Relaxed point defects in CuLiGa2O4 (P-3m1)

Each is one defect in a periodic cell, named by the atoms that it adds and removes. Nearby atoms may have rearranged, and its site needn't be the most stable one. Unless it was free, the lattice is the bulk crystal's, which may come from another functional.

Zn in place of one Ga atom (Cu12Ga23Li12O48Zn, charge +1), loosely relaxed in r2SCAN:
96
Lattice="8.8043 5.0831 0 0 10.1663 0 0 0 10.5296" pbc="T T T"
Cu 0.003 5.093 0.002
Cu 2.959 5.096 0.018
Cu 5.944 5.119 0.034
Cu 1.474 7.6 0
Cu 2.863 10.201 0.034
Cu 5.847 10.178 0.018
Cu 7.331 12.684 0.001
O 0.001 10.019 1.735
O 1.64 2.657 1.791
O 4.529 2.655 1.832
O 4.28 7.738 1.833
O 7.169 7.738 1.792
O 0.002 5.1 1.854
O 2.983 5.131 1.888
O 5.976 5.2 1.935
O 1.461 7.613 1.854
O 5.826 10.213 1.888
O 2.831 10.283 1.935
O 7.346 12.696 1.855
Zn 0.003 1.766 2.284
Ga 3.075 1.85 2.731
Ga 5.734 6.932 2.733
Ga 1.466 4.263 2.912
Ga 4.452 4.318 2.905
Ga 0.002 6.758 2.877
Ga 2.899 6.817 2.897
Ga 1.396 9.29 2.859
Ga 7.341 9.346 2.911
Ga 4.356 9.401 2.905
Ga 5.909 11.9 2.898
Ga 7.41 14.374 2.86
O 2.957 3.381 3.947
O 0.001 3.515 3.947
O 4.467 6.008 3.946
O 5.849 8.466 3.947
O 4.339 11.094 3.945
O 0.789 0.776 4.04
O 5.916 3.481 3.964
O 8.008 5.853 4.045
O 1.501 5.953 3.974
O 0.002 8.385 3.964
O 2.89 8.563 3.963
O 7.306 11.037 3.974
Li 1.291 2.551 5.209
Li 7.513 7.631 5.209
Li 0.001 5.08 5.279
Li 2.871 5.084 5.312
Li 1.465 7.588 5.289
Li 4.47 7.583 5.298
Li 5.937 10.166 5.312
Li 4.335 12.666 5.297
Li 7.342 12.67 5.29
Li 5.754 4.985 5.369
Li 0 9.901 5.443
Li 3.053 10.068 5.369
O 0.001 1.691 6.599
O 1.468 4.223 6.575
O 4.396 4.214 6.581
O 5.871 6.731 6.561
O 0.001 6.757 6.593
O 2.939 6.751 6.586
O 1.485 9.278 6.584
O 4.411 9.297 6.581
O 7.339 9.306 6.575
O 2.936 11.814 6.562
O 5.869 11.833 6.586
O 7.322 14.361 6.584
Ga 2.93 3.364 7.63
Ga 7.333 5.911 7.64
Ga 5.875 8.447 7.63
Ga 1.472 10.995 7.64
Ga 0 3.368 7.664
Ga 1.47 5.903 7.667
Ga 4.401 5.907 7.677
Ga 0 8.427 7.677
Ga 2.937 8.444 7.67
Ga 4.405 10.99 7.677
Ga 7.336 10.986 7.668
Ga 5.869 13.526 7.669
O 0 10.134 8.629
O 1.482 2.523 8.652
O 0 5.056 8.68
O 2.938 5.056 8.685
O 5.875 5.062 8.693
O 1.472 7.595 8.681
O 4.409 7.608 8.665
O 7.323 7.605 8.653
O 2.93 10.145 8.693
O 5.867 10.139 8.685
O 4.396 12.692 8.664
O 7.332 12.678 8.682
Cu 8.803 15.099 10.449
Cu 1.61 2.619 10.478
Cu 4.476 2.602 10.506
Cu 4.333 7.684 10.508
Cu 7.195 7.695 10.479
